Relaxed point defects in Sr3SnTe4 (R3m)

Each is one defect in a periodic cell, named by the atoms that it adds and removes. Nearby atoms may have rearranged, and its site needn't be the most stable one. Unless it was free, the lattice is the bulk crystal's, which may come from another functional.

One Te vacancy (Sn6Sr18Te23, charge +2), relaxed in r2SCAN+rVV10:
47
Lattice="0 -10.8132 -3.843 0 0 11.529 -14.0467 -2.7033 -3.843" pbc="T T T"
Te -11.767 -12.227 -5.861
Sr -14.031 -10.8 -3.852
Sr -11.718 -6.722 -3.852
Sr -4.554 -10.713 -3.727
Sn -13.964 -2.828 -3.542
Sn -9.535 -10.809 -3.448
Te -7.18 -9.534 -2.075
Te -2.17 -9.505 -1.985
Te -4.712 -5.193 -2.032
Te -11.709 -9.441 -1.884
Te -0.005 -5.381 -1.914
Te -9.335 -5.326 -1.916
Sr -11.716 -12.164 0.014
Sr -7.029 -12.12 -0.01
Sr -9.356 -8.094 -0.014
Sr -11.721 -4.029 0.005
Sr -2.335 -4.016 -0.009
Sr -7.035 -4.113 0.078
Sn -13.922 -8.29 0.304
Sn -4.586 -8.234 0.284
Te -11.811 -6.826 1.827
Te -6.896 -6.82 1.786
Te -2.448 -6.809 1.823
Te -9.365 -2.526 1.815
Te -0.002 -10.791 1.932
Te -14.042 -10.703 1.882
Te -4.705 -10.674 1.884
Te -4.71 -2.66 1.884
Te -0.003 -2.576 1.863
Te -9.338 -10.807 1.976
Sr -2.331 -9.425 3.838
Sr -7.029 -9.313 3.765
Sr -4.702 -5.41 3.806
Sr -2.338 -1.309 3.844
Sr -11.712 -9.43 3.856
Sn -9.347 -5.533 4.114
Te -11.643 -4.156 5.621
Te -7.155 -4.107 5.643
Te -9.352 -7.988 5.692
Te -2.299 -4.113 5.691
Te -4.708 -8.134 5.776
Sr -9.509 -2.786 7.536
Sn -4.337 -2.988 7.639
Sr -7.031 -6.719 7.676
Sr -2.347 -6.745 7.717
Sr -0.034 -2.701 7.66
Te -2.55 -1.423 9.458

One Te vacancy (Sn6Sr18Te23, charge -2), relaxed in r2SCAN+rVV10:
47
Lattice="0 -10.8132 -3.843 0 0 11.529 -14.0467 -2.7033 -3.843" pbc="T T T"
Te -11.506 -12.137 -5.719
Sn -8.495 -11.825 -4.612
Sr -13.946 -10.791 -3.836
Sr -4.601 -10.843 -3.803
Sr -11.713 -6.793 -3.847
Te -4.863 -4.768 -2.191
Te -2.178 -9.463 -2.001
Te -14.026 -13.509 -1.937
Te -11.738 -9.418 -1.879
Te -6.841 -9.38 -1.856
Te -9.389 -5.462 -1.914
Sr -2.399 -4.029 -0.059
Sr -11.712 -12.103 -0.044
Sr -6.991 -12.131 -0.015
Sr -9.352 -8.177 -0.042
Sr -11.701 -4.064 -0.026
Sn -14.022 -8.295 0.122
Sn -4.707 -8.24 0.08
Sn -0.019 -0.182 0.094
Sr -7.04 -4.227 0.156
Te -9.316 -2.434 1.68
Te -4.646 -10.658 1.795
Te -11.758 -6.832 1.822
Te -0.015 -2.574 1.794
Te -9.362 -10.847 1.923
Te -6.923 -6.947 1.921
Te -2.269 -6.729 1.923
Te -4.665 -2.73 1.97
Sr -11.717 -9.464 3.823
Sr -2.338 -9.442 3.828
Sr -2.322 -1.347 3.839
Sr -7.009 -9.603 3.908
Sr -4.626 -5.431 3.857
Sn -9.381 -5.542 4.011
Te -7.187 -4.161 5.546
Te -2.233 -4.095 5.642
Te -9.374 -7.979 5.667
Te -0.036 -7.983 5.7
Te -11.651 -4.113 5.652
Te -4.699 -8.134 5.791
Sr -9.349 -2.797 7.612
Sr -0.016 -2.729 7.62
Sr -7.026 -6.705 7.684
Sr -2.435 -6.627 7.689
Sn -6.362 -1.93 9.263
Te -0.027 -5.404 9.589
Te -2.102 -1.234 9.714

One Te vacancy (Sn6Sr18Te23, charge +1, atomic moments summing to 0.3 μB), loosely relaxed in r2SCAN+rVV10:
47
Lattice="0 -10.8132 -3.843 0 0 11.529 -14.0467 -2.7033 -3.843" pbc="T T T"
Te -11.795 -12.238 -5.878
Sr -4.635 -10.774 -3.819
Sr -11.708 -6.73 -3.849
Sn -13.998 -2.824 -3.55
Sn -9.41 -10.884 -3.526
Te -7.157 -9.529 -2.055
Te -2.236 -9.52 -2.015
Te -4.688 -5.242 -2.009
Te -14.045 -13.495 -1.916
Te -11.675 -9.476 -1.943
Te -9.341 -5.352 -1.915
Te 0.001 -5.385 -1.915
Sr -11.709 -12.151 0.004
Sr -7.019 -12.125 -0.007
Sr -9.368 -8.105 -0.024
Sr 0.001 -8.111 -0.026
Sr -7.017 -4.062 0.018
Sr -11.711 -4.029 0.004
Sr -2.334 -4.018 -0.011
Sn -13.963 -8.255 0.279
Sn -4.616 -8.215 0.284
Te -11.815 -6.824 1.82
Te -6.925 -6.809 1.813
Te -2.446 -6.809 1.82
Te -9.352 -2.55 1.834
Te -14.04 -10.684 1.863
Te -4.687 -10.662 1.86
Te -4.701 -2.67 1.895
Te 0.001 -2.575 1.857
Te -9.34 -10.803 1.956
Sr -11.707 -9.431 3.848
Sr -7.016 -9.394 3.804
Sr -2.329 -9.427 3.839
Sr -4.689 -5.404 3.812
Sr -2.339 -1.322 3.843
Sn -9.347 -5.529 4.116
Te -7.148 -4.117 5.637
Te -9.348 -7.982 5.689
Te -11.615 -4.125 5.659
Te -2.348 -4.071 5.744
Te -4.701 -8.12 5.766
Sr -9.409 -2.739 7.608
Sr -7.021 -6.719 7.676
Sr -2.346 -6.734 7.698
Sr -0.023 -2.697 7.669
Sn -4.517 -2.887 7.817
Te -2.49 -1.407 9.491

One Te vacancy (Sn6Sr18Te23, charge -1, atomic moments summing to 0.4 μB), relaxed in r2SCAN+rVV10:
47
Lattice="0 -10.8132 -3.843 0 0 11.529 -14.0467 -2.7033 -3.843" pbc="T T T"
Te -11.394 -12.104 -5.685
Sn -8.644 -11.808 -4.572
Sr -13.948 -10.771 -3.807
Sr -4.558 -10.768 -3.798
Sr -11.722 -6.814 -3.845
Te -4.884 -4.697 -2.208
Te -2.163 -9.446 -1.987
Te -14.027 -13.509 -1.947
Te -11.725 -9.429 -1.867
Te -6.828 -9.367 -1.853
Te -9.403 -5.48 -1.913
Sr -2.394 -4.027 -0.056
Sr -11.716 -12.107 -0.035
Sr -6.987 -12.12 -0.02
Sr -9.352 -8.196 -0.034
Sr -11.716 -4.088 -0.019
Sn -14.019 -8.295 0.135
Sn -4.7 -8.264 0.109
Sn -0.058 -0.19 0.09
Sr -7.078 -4.299 0.157
Te -9.31 -2.465 1.684
Te -4.642 -10.681 1.818
Te -11.733 -6.822 1.841
Te -0.023 -2.572 1.785
Te -6.911 -6.96 1.926
Te -2.26 -6.709 1.935
Te -4.712 -2.701 1.894
Te -9.336 -10.872 1.964
Sr -11.712 -9.445 3.813
Sr -2.322 -9.423 3.821
Sr -4.623 -5.401 3.844
Sr -2.33 -1.349 3.825
Sr -6.987 -9.555 3.896
Sn -9.379 -5.576 4.021
Te -11.644 -4.15 5.616
Te -7.176 -4.143 5.556
Te -2.242 -4.082 5.633
Te -9.365 -8.003 5.683
Te -0.027 -7.982 5.708
Te -4.694 -8.109 5.782
Sr -9.402 -2.876 7.564
Sr -0.024 -2.731 7.611
Sr -7.032 -6.702 7.679
Sr -2.413 -6.617 7.669
Sn -6.341 -1.984 9.201
Te -0.028 -5.407 9.585
Te -2.095 -1.21 9.739

One Te vacancy (Sn6Sr18Te23, charge -3, atomic moments summing to 0.5 μB), relaxed in r2SCAN+rVV10:
47
Lattice="0 -10.8132 -3.843 0 0 11.529 -14.0467 -2.7033 -3.843" pbc="T T T"
Te -11.602 -12.144 -5.726
Sn -8.89 -11.515 -4.315
Sr -4.622 -10.827 -3.851
Sr -11.665 -6.792 -3.877
Sr -13.974 -10.79 -3.828
Te -2.154 -9.519 -2.02
Te -9.354 -5.436 -1.959
Te -14.037 -5.312 -2.04
Te -11.716 -9.421 -1.909
Te -6.861 -9.403 -1.864
Te -4.669 -5.483 -1.902
Sr -11.666 -12.132 -0.083
Sr -9.33 -8.138 -0.064
Sr -2.36 -4.068 -0.063
Sn -4.74 -8.121 -0.012
Sr -11.671 -4.076 -0.032
Sr -6.974 -4.07 -0.033
Sn -14.016 -8.313 0.119
Sn -0.045 -0.221 0.1
Te -4.662 -10.768 1.846
Te -14.033 -10.735 1.812
Te -11.746 -6.829 1.816
Te -6.909 -6.819 1.822
Te -9.332 -2.665 1.83
Te -9.362 -10.817 1.863
Te -2.261 -6.736 1.934
Te -14.016 -2.715 1.89
Te -4.638 -2.722 1.93
Sr -11.678 -9.467 3.798
Sr -6.983 -9.489 3.796
Sr -2.359 -9.487 3.79
Sr -14.036 -5.437 3.783
Sr -4.63 -5.409 3.836
Sr -6.977 -1.343 3.827
Sr -2.343 -1.36 3.855
Sn -9.377 -5.458 4.012
Te -9.348 -7.966 5.631
Te -7.162 -4.152 5.596
Te -14.02 -8.121 5.73
Te -4.652 -8.106 5.743
Te -11.633 -4.092 5.673
Te -2.211 -4.125 5.655
Sr -6.983 -6.747 7.666
Sr -2.349 -6.72 7.659
Sr -9.311 -2.7 7.66
Sn -6.791 -1.455 9.456
Te -2.115 -1.274 9.703

One Sr vacancy (Sn6Sr17Te24, charge -2), relaxed in r2SCAN+rVV10:
47
Lattice="0 -10.8132 -3.843 0 0 11.529 -14.0467 -2.7033 -3.843" pbc="T T T"
Te -11.797 -12.217 -5.88
Sr -4.654 -10.869 -3.866
Sr -11.806 -6.735 -3.853
Sn -9.35 -10.93 -3.584
Te -7.151 -9.514 -2.062
Te -11.611 -9.521 -2.017
Te -2.255 -9.519 -2.006
Te -4.715 -5.297 -2.01
Te -9.374 -5.386 -1.931
Te -14.042 -5.289 -1.947
Sr -11.736 -12.141 -0.014
Sr -7.004 -12.118 -0.021
Sr -9.364 -8.098 -0.046
Sr -0.027 -8.054 -0.045
Sr -11.717 -4.016 -0.025
Sr -6.959 -4.028 -0.009
Sn -0.024 -0.209 0.319
Sn -4.522 -8.121 0.353
Te -4.681 -10.66 1.841
Te -11.824 -6.82 1.783
Te -6.931 -6.816 1.828
Te -9.366 -2.565 1.846
Te -9.369 -10.79 1.914
Te -0.003 -10.801 1.907
Te -2.378 -6.789 1.886
Te -4.723 -2.667 1.948
Sr -2.355 -9.459 3.836
Sr -11.737 -9.43 3.822
Sr -7.016 -9.433 3.841
Sr -4.66 -5.379 3.764
Sr -2.363 -1.362 3.792
Sn -9.358 -5.518 4.1
Sn -0.041 -5.52 4.092
Te -7.17 -4.123 5.618
Te -14.025 -8.111 5.725
Te -9.384 -7.973 5.678
Te -0.024 -7.975 5.677
Te -11.612 -4.108 5.665
Te -2.261 -4.11 5.682
Te -4.69 -8.088 5.768
Sr -7.023 -6.712 7.661
Sr -2.355 -6.704 7.735
Sr -9.367 -2.708 7.656
Sr -0.032 -2.725 7.7
Sn -4.546 -2.813 8.076
Te -6.932 -1.405 9.509
Te -2.388 -1.399 9.57

One Sr vacancy (Sn6Sr17Te24, charge -1, atomic moments summing to 0.6 μB), relaxed in r2SCAN+rVV10:
47
Lattice="0 -10.8132 -3.843 0 0 11.529 -14.0467 -2.7033 -3.843" pbc="T T T"
Te -11.847 -12.247 -5.929
Sr -11.793 -6.742 -3.876
Sr -4.664 -10.84 -3.825
Sn -9.373 -10.945 -3.605
Te -11.576 -9.541 -2.06
Te -7.195 -9.525 -2.1
Te -2.265 -9.514 -1.974
Te -4.692 -5.317 -2.015
Te -9.367 -5.389 -1.936
Sr -9.368 -8.11 -0.056
Sr -11.729 -12.146 -0.03
Sr -7.016 -12.129 -0.046
Sr -0.022 -8.047 -0.039
Sr -11.727 -4.035 -0.038
Sr -6.981 -4.043 0.01
Sn -4.53 -8.043 0.394
Sn -0.095 -0.203 0.386
Te -4.688 -10.657 1.803
Te -11.833 -6.834 1.764
Te -6.923 -6.821 1.828
Te -9.379 -2.568 1.824
Te -9.362 -10.797 1.911
Te -0.012 -10.811 1.899
Te -2.381 -6.743 1.875
Te -4.718 -2.678 1.925
Te -0.018 -2.625 1.867
Sr -11.729 -9.434 3.812
Sr -7.018 -9.438 3.837
Sr -2.35 -9.44 3.811
Sr -14.043 -5.441 3.847
Sr -4.668 -5.368 3.781
Sr -2.365 -1.385 3.787
Sn -9.374 -5.513 4.097
Sn -0.088 -5.47 4.137
Te -11.598 -4.115 5.645
Te -7.177 -4.123 5.602
Te -14.024 -8.118 5.717
Te -9.384 -7.976 5.664
Te -0.009 -7.976 5.651
Te -2.287 -4.094 5.726
Te -4.682 -8.096 5.764
Sr -7.037 -6.714 7.632
Sr -9.364 -2.722 7.638
Sr -2.318 -6.732 7.713
Sn -4.471 -2.743 8.295
Te -6.889 -1.421 9.508
Te -2.287 -1.357 9.653

One Sn vacancy (Sn5Sr18Te24, charge -2), relaxed in r2SCAN+rVV10:
47
Lattice="0 -10.8132 -3.843 0 0 11.529 -14.0467 -2.7033 -3.843" pbc="T T T"
Te -11.514 -12.044 -5.632
Sr -14.039 -10.805 -3.869
Sr -11.741 -6.707 -3.854
Sr -4.657 -10.79 -3.836
Sn -9.435 -10.99 -3.684
Te -11.586 -9.506 -2.013
Te -4.677 -5.281 -2.017
Te -6.946 -9.402 -1.852
Te -9.362 -5.393 -1.94
Te -2.466 -9.365 -1.814
Sr -11.737 -4.037 -0.054
Sr -11.74 -12.146 0.016
Sr -7.016 -12.141 -0.015
Sr -9.353 -8.088 0
Sr -7.025 -4.056 -0.009
Sr -2.311 -4.021 -0.001
Sn -4.644 -8.326 0.12
Te -4.661 -10.713 1.84
Te -11.787 -6.789 1.838
Te -9.378 -2.583 1.834
Te -9.36 -10.809 1.909
Te 0.001 -10.8 1.906
Te -7.024 -6.755 1.91
Te -2.361 -6.763 1.882
Te -4.69 -2.693 1.904
Te 0 -2.772 1.959
Sr -11.742 -9.478 3.806
Sr -7.025 -9.436 3.813
Sr -2.309 -9.427 3.845
Sr -4.685 -5.417 3.799
Sr -2.304 -1.33 3.779
Sn -0.038 -5.347 3.931
Sn -9.362 -5.543 4.059
Te -11.6 -4.126 5.634
Te -7.143 -4.132 5.642
Te -0.004 -8.071 5.73
Te -9.383 -8.001 5.672
Te -2.299 -4.086 5.689
Te -4.694 -8.106 5.752
Sr -7.034 -6.758 7.666
Sr -2.31 -6.788 7.658
Sr -9.404 -2.707 7.652
Sr -0.002 -2.694 7.66
Sn -4.7 -2.811 7.934
Te -2.52 -1.442 9.446
Te -6.958 -1.393 9.538
Te -0.003 -5.391 9.587

One interstitial Te atom (Sn6Sr18Te25, charge -2), relaxed in r2SCAN+rVV10:
49
Lattice="0 -10.8132 -3.843 0 0 11.529 -14.0467 -2.7033 -3.843" pbc="T T T"
Te -11.572 -12.107 -5.625
Te -7.436 -11.895 -5.573
Sr -11.703 -6.758 -3.851
Sr -14.034 -10.788 -3.809
Sr -4.643 -10.695 -3.793
Sn -13.892 -2.844 -3.457
Sn -9.451 -10.948 -3.41
Te -2.118 -9.531 -1.993
Te -11.698 -9.463 -1.882
Te -7.082 -9.505 -1.885
Te -9.366 -5.391 -1.932
Te -4.664 -6.383 -1.328
Sr -6.823 -4.068 -0.272
Sr -2.516 -4.087 -0.211
Sr -11.741 -12.167 0.019
Sr -9.345 -8.085 0.015
Sr -11.73 -4.075 -0.006
Sn -14.032 -8.261 0.234
Sn -4.7 -8.425 0.556
Te -11.813 -6.839 1.843
Te -9.381 -2.699 1.846
Te -4.696 -2.68 1.846
Te -0.03 -2.678 1.841
Te -9.372 -10.808 1.914
Te -0.035 -10.811 1.93
Te -6.984 -6.783 1.927
Te -4.757 -11.117 2.003
Te -2.355 -6.794 1.957
Sr -4.67 -5.349 3.834
Sr -7.092 -1.409 3.785
Sr -2.328 -1.364 3.794
Sr -11.713 -9.475 3.854
Sr -2.377 -9.462 3.903
Sr -7.052 -9.395 3.86
Sn -9.443 -5.523 4.054
Te -7.276 -4.167 5.534
Te -2.126 -4.108 5.553
Te -9.36 -7.971 5.707
Te -0.052 -7.994 5.736
Te -11.619 -4.095 5.722
Te -4.696 -8.014 5.779
Sr -6.933 -6.633 7.747
Sr -2.451 -6.599 7.732
Sr -9.332 -2.691 7.667
Sr -0.012 -2.701 7.677
Te -4.716 -3.913 8.457
Sn -4.714 -1.216 8.519
Te -0.009 -5.396 9.605
Te -1.853 -1.119 9.937

One interstitial Te atom (Sn6Sr18Te25, charge -1, atomic moments summing to 0.6 μB), loosely relaxed in r2SCAN+rVV10:
49
Lattice="0 -10.8132 -3.843 0 0 11.529 -14.0467 -2.7033 -3.843" pbc="T T T"
Te -11.64 -12.142 -5.673
Te -7.311 -11.907 -5.542
Sr -11.71 -6.743 -3.839
Sr -4.669 -10.691 -3.734
Sn -9.454 -10.971 -3.439
Sn -13.93 -2.802 -3.435
Te -2.128 -9.517 -1.982
Te -11.654 -9.49 -1.919
Te -7.17 -9.522 -1.939
Te -9.355 -5.387 -1.919
Te -4.676 -6.402 -1.35
Sr -6.84 -4.092 -0.227
Sr -2.513 -4.093 -0.202
Sr -11.707 -12.171 0.018
Sr -9.36 -8.086 0.023
Sr -0.002 -8.076 0.039
Sr -11.724 -4.072 0.002
Sn -13.988 -8.259 0.235
Sn -4.746 -8.35 0.609
Te -11.826 -6.836 1.84
Te -9.352 -2.684 1.847
Te -0.032 -2.646 1.834
Te -9.357 -10.803 1.935
Te -0.014 -10.8 1.938
Te -6.996 -6.77 1.946
Te -2.415 -6.797 1.938
Te -4.689 -2.689 1.871
Te -4.7 -10.943 2.008
Sr -7.067 -1.38 3.805
Sr -2.312 -1.354 3.801
Sr -11.701 -9.453 3.866
Sr -7.072 -9.385 3.883
Sr -2.306 -9.407 3.896
Sr -4.687 -5.347 3.879
Sn -9.471 -5.515 4.068
Te -7.303 -4.154 5.536
Te -2.094 -4.122 5.523
Te -9.371 -7.958 5.725
Te 0 -7.982 5.737
Te -11.635 -4.098 5.718
Te -4.685 -8.07 5.771
Sr -6.957 -6.656 7.721
Sr -2.417 -6.631 7.712
Sr -9.34 -2.693 7.682
Sr -0.031 -2.695 7.675
Te -4.676 -4.07 8.376
Sn -4.664 -1.376 8.44
Te -0.014 -5.384 9.611
Te -1.986 -1.101 9.895

One interstitial Sr atom (Sn6Sr19Te24, charge +2), loosely relaxed in r2SCAN+rVV10:
49
Lattice="0 -10.8132 -3.843 0 0 11.529 -14.0467 -2.7033 -3.843" pbc="T T T"
Te -11.719 -12.21 -5.883
Sr -13.991 -10.816 -3.943
Sr -11.668 -6.728 -3.888
Sr -4.682 -10.747 -3.726
Sn -9.434 -10.922 -3.634
Sn -13.893 -2.785 -3.599
Te -7.214 -9.428 -2.152
Te -11.623 -9.533 -2.057
Te -2.139 -9.436 -2.142
Te -13.934 -5.245 -2.031
Te -14.038 -13.484 -1.905
Te -9.332 -5.348 -1.935
Te -4.684 -5.325 -1.775
Te -7.013 -1.359 -1.783
Sr -7.24 -11.938 -0.176
Sr -9.411 -8.103 -0.094
Sr -11.743 -12.133 0.024
Sr -11.682 -4.016 -0.018
Sn -13.874 -8.379 0.088
Sn -4.652 -8.065 0.065
Sr -7.096 -4.056 0.145
Sr -2.264 -4.056 0.149
Te -4.685 -10.545 1.693
Te -11.857 -6.863 1.734
Te -6.96 -6.93 1.727
Te -2.405 -6.929 1.734
Te -9.448 -2.522 1.838
Te -9.396 -10.773 1.947
Te -4.686 -2.687 2.133
Sr -4.693 -5.712 3.604
Sr -2.121 -1.158 3.659
Sr -11.751 -9.428 3.834
Sr -7.048 -9.462 3.851
Sr -2.335 -9.467 3.852
Sn -9.602 -5.672 3.914
Te -7.363 -4.224 5.363
Te -2.058 -4.226 5.392
Te -11.64 -4.149 5.596
Te -9.373 -7.99 5.652
Te -0.036 -7.98 5.684
Sr -4.716 -2.766 5.702
Te -4.688 -8.116 5.789
Sr -7.04 -6.648 7.62
Sr -2.349 -6.645 7.649
Sr -9.365 -2.734 7.59
Sr -0.041 -2.725 7.608
Sn -4.632 -2.671 8.766
Te -0.03 -5.343 9.608
Te -2.316 -1.339 9.785

One interstitial Sr atom (Sn6Sr19Te24, charge +1, atomic moments summing to 0.5 μB), relaxed in r2SCAN+rVV10:
49
Lattice="0 -10.8132 -3.843 0 0 11.529 -14.0467 -2.7033 -3.843" pbc="T T T"
Te -11.581 -12.105 -5.762
Te -7.205 -12.001 -5.738
Sr -11.687 -6.774 -3.955
Sr -13.985 -10.795 -3.906
Sr -4.652 -10.571 -3.709
Sn -9.444 -10.961 -3.623
Sn -13.892 -2.768 -3.571
Te -2.113 -9.454 -2.063
Te -4.726 -5.564 -2.06
Te -13.982 -5.276 -2.078
Te -11.689 -9.468 -1.983
Te -7.122 -9.401 -2.029
Te -9.369 -5.391 -2.022
Sn -4.555 -2.494 -1.707
Sr -7.109 -12.095 -0.182
Sr -11.727 -12.178 -0.083
Sr -9.398 -8.098 -0.08
Sr -11.701 -4.04 -0.083
Sn -4.72 -8.057 -0.021
Sr -7.092 -4.091 -0.028
Sr -2.237 -4.095 0.012
Sn -13.937 -8.33 0.064
Te -4.701 -10.768 1.705
Te -6.943 -6.845 1.709
Te -2.396 -6.83 1.741
Te -9.384 -10.823 1.831
Te -11.83 -6.828 1.751
Te -9.4 -2.611 1.777
Te -4.683 -2.686 1.911
Sr -4.681 -5.499 3.628
Sr -11.752 -9.492 3.718
Sr -2.374 -9.453 3.702
Sr -7.029 -9.448 3.704
Sr -2.269 -1.304 3.687
Sn -9.613 -5.627 3.915
Te -7.288 -4.186 5.393
Te -9.413 -8.043 5.529
Te -0.028 -8.023 5.544
Te -2.211 -4.137 5.49
Te -11.652 -4.128 5.616
Te -4.7 -8.095 5.657
Te -0.004 -0.005 5.681
Sr -4.808 -2.897 6.794
Sr -7.118 -6.772 7.512
Sr -2.303 -6.75 7.542
Sr -9.398 -2.715 7.572
Sr -0.022 -2.704 7.584
Te -0.012 -5.392 9.507
Te -1.973 -1.044 9.772

One interstitial Sn atom (Sn7Sr18Te24, charge +4), relaxed in r2SCAN+rVV10:
49
Lattice="0 -10.8132 -3.843 0 0 11.529 -14.0467 -2.7033 -3.843" pbc="T T T"
Te -11.716 -12.187 -5.882
Te -7.189 -12.113 -5.605
Sr -11.675 -6.708 -3.954
Sr -14.016 -10.814 -3.935
Sr -4.707 -10.65 -3.727
Sn -9.441 -11.039 -3.598
Sn -13.991 -2.756 -3.506
Te -7.326 -9.505 -2.186
Te -2.161 -9.443 -2.099
Te -11.711 -9.459 -2.019
Te -9.354 -5.37 -1.978
Te -13.956 -5.243 -2.049
Te -4.677 -5.401 -1.838
Sr -7.102 -12.057 -0.162
Sr -9.393 -8.101 -0.072
Sr -11.761 -12.149 -0.018
Sn -13.802 -8.411 0.017
Sn -4.58 -7.882 0.02
Sr -11.705 -4.015 -0.048
Sr -7.143 -4.121 0.105
Sr -2.215 -4.091 0.093
Te -6.838 -6.972 1.691
Te -4.699 -10.886 1.77
Te -2.417 -6.896 1.78
Te -11.845 -6.814 1.76
Te -4.692 -2.688 1.829
Te -9.381 -10.8 1.878
Te -0.033 -10.799 1.879
Te -9.437 -2.569 1.856
Sn -9.648 -5.744 3.744
Sr -4.696 -5.503 3.651
Sr -2.267 -1.27 3.661
Sr -7.047 -9.485 3.802
Sr -2.36 -9.496 3.806
Sr -11.724 -9.446 3.783
Te -11.493 -4.188 5.47
Te -2.305 -4.053 5.495
Te -7.033 -4.032 5.521
Te -9.352 -7.951 5.574
Te -0.039 -7.952 5.594
Te -4.696 -8.096 5.718
Sn -4.675 -2.766 6.4
Sr -7.056 -6.707 7.602
Sr -2.337 -6.697 7.604
Sr -9.389 -2.725 7.567
Sr -0.007 -2.682 7.623
Sn -4.647 -2.576 9.194
Te -0.016 -5.37 9.538
Te -2.166 -1.253 9.838

One interstitial Sn atom (Sn7Sr18Te24, charge +2), relaxed in r2SCAN+rVV10:
49
Lattice="0 -10.8132 -3.843 0 0 11.529 -14.0467 -2.7033 -3.843" pbc="T T T"
Te -11.763 -12.274 -5.933
Sr -13.906 -10.798 -3.916
Sr -4.638 -10.77 -3.903
Sr -11.716 -6.77 -3.747
Sn -9.127 -10.638 -3.603
Sn -14.015 -2.864 -3.553
Te -4.585 -5.248 -2.113
Te -13.959 -13.485 -1.963
Te -11.481 -9.537 -2.017
Te -6.945 -9.363 -1.969
Te -9.293 -5.364 -1.973
Te -14.015 -5.275 -1.963
Te -2.296 -9.417 -1.934
Sr -6.866 -3.979 -0.177
Sr -9.302 -8.071 -0.054
Sr -11.63 -4.002 -0.051
Sr -2.277 -4.011 -0.064
Sr -11.626 -12.139 -0.05
Sr -6.879 -12.014 -0.049
Sn -4.312 -8.254 0.123
Te -11.87 -6.838 1.726
Te -9.133 -2.481 1.721
Te -14 -10.718 1.774
Te -4.61 -10.587 1.807
Te -2.241 -6.77 1.805
Te -6.879 -6.682 1.815
Te -9.292 -10.77 1.874
Te -4.607 -2.662 1.868
Sn -8.421 -4.737 3.321
Sr -11.704 -9.548 3.787
Sr -6.988 -9.403 3.818
Sr -2.278 -9.428 3.796
Sr -4.525 -5.387 3.753
Sr -2.304 -1.306 3.827
Sn -0.093 -5.615 3.992
Sn -10.538 -6.235 4.331
Te -2.182 -4.122 5.595
Te -6.897 -3.995 5.619
Te -13.961 -8.062 5.706
Te -4.639 -8.059 5.701
Te -11.795 -4.002 5.799
Te -9.424 -8.443 5.999
Sr -6.964 -6.717 7.623
Sr -2.264 -6.728 7.611
Sr -9.282 -2.665 7.635
Sr -0.081 -2.669 7.607
Sn -4.495 -2.728 7.947
Te -6.81 -1.37 9.403
Te -2.352 -1.345 9.541

One interstitial Sn atom (Sn7Sr18Te24, charge +3, atomic moments summing to 0.6 μB), relaxed in r2SCAN+rVV10:
49
Lattice="0 -10.8132 -3.843 0 0 11.529 -14.0467 -2.7033 -3.843" pbc="T T T"
Te -11.706 -12.178 -5.871
Te -7.169 -12.085 -5.639
Sr -11.671 -6.722 -3.95
Sr -14.014 -10.814 -3.935
Sr -4.695 -10.656 -3.757
Sn -9.405 -11.006 -3.601
Sn -13.958 -2.778 -3.548
Te -7.254 -9.481 -2.138
Te -2.144 -9.47 -2.111
Te -13.959 -5.259 -2.055
Te -11.724 -9.448 -1.987
Te -9.353 -5.372 -1.985
Te -4.68 -5.548 -1.718
Sr -7.102 -12.072 -0.169
Sr -9.387 -8.097 -0.069
Sr -11.704 -4.014 -0.058
Sr -11.76 -12.144 -0.019
Sn -13.849 -8.404 -0.011
Sn -4.599 -8.017 0.054
Sr -7.131 -4.108 0.086
Sr -2.23 -4.088 0.074
Te -4.684 -10.785 1.671
Te -6.864 -6.941 1.706
Te -2.393 -6.874 1.789
Te -11.831 -6.807 1.773
Te -4.69 -2.679 1.825
Te -9.434 -2.568 1.844
Te -9.375 -10.801 1.872
Te -0.027 -10.802 1.873
Sr -4.692 -5.487 3.648
Sr -2.26 -1.286 3.658
Sr -7.037 -9.465 3.781
Sr -2.355 -9.474 3.79
Sr -11.722 -9.449 3.78
Sn -9.639 -5.716 3.767
Te -11.526 -4.17 5.509
Te -7.053 -4.046 5.519
Te -9.349 -7.955 5.574
Te -0.047 -7.943 5.598
Te -2.356 -4.036 5.551
Te -4.693 -8.086 5.704
Sn -4.725 -2.672 6.408
Sr -7.037 -6.712 7.615
Sr -2.352 -6.707 7.626
Sr -9.386 -2.712 7.58
Sr -0.012 -2.683 7.621
Sn -4.661 -2.688 9.198
Te -0.012 -5.372 9.537
Te -2.209 -1.254 9.774

One interstitial Sn atom (Sn7Sr18Te24, charge +1, atomic moments summing to 0.5 μB), relaxed in r2SCAN+rVV10:
49
Lattice="0 -10.8132 -3.843 0 0 11.529 -14.0467 -2.7033 -3.843" pbc="T T T"
Te -11.752 -12.22 -5.923
Sr -13.94 -10.813 -3.914
Sr -4.635 -10.783 -3.897
Sr -11.687 -6.744 -3.823
Sn -9.267 -10.648 -3.683
Sn -14.037 -2.821 -3.583
Te -13.968 -13.498 -1.957
Te -11.55 -9.485 -2.033
Te -7.011 -9.432 -2.031
Te -2.285 -9.448 -1.951
Te -9.294 -5.366 -1.973
Te -13.991 -5.256 -2.008
Te -4.595 -5.27 -2.031
Sr -11.638 -12.113 -0.061
Sr -6.916 -12.06 -0.066
Sr -9.298 -8.089 -0.078
Sr -11.635 -3.986 -0.073
Sr -6.918 -3.994 -0.095
Sr -2.266 -4.021 -0.043
Sn -4.404 -8.297 0.184
Te -11.874 -6.842 1.638
Te -6.778 -6.835 1.723
Te -9.254 -2.437 1.713
Te -14 -10.683 1.784
Te -4.598 -10.684 1.818
Te -2.3 -6.808 1.802
Te -9.296 -10.772 1.871
Te -4.606 -2.673 1.877
Sn -8.218 -4.696 3.326
Sr -11.678 -9.474 3.788
Sr -2.272 -9.452 3.804
Sr -6.962 -9.436 3.802
Sr -4.554 -5.392 3.768
Sr -2.277 -1.327 3.814
Sn -0.112 -5.589 3.988
Sn -10.481 -6.133 4.272
Te -2.2 -4.115 5.635
Te -13.983 -8.085 5.72
Te -4.622 -8.076 5.705
Te -11.806 -3.931 5.825
Te -6.789 -3.944 5.788
Te -9.334 -8.315 5.906
Sr -6.94 -6.714 7.645
Sr -2.279 -6.735 7.636
Sr -9.287 -2.662 7.637
Sr -0.009 -2.692 7.625
Sn -4.527 -2.767 7.995
Te -6.83 -1.384 9.454
Te -2.308 -1.346 9.574
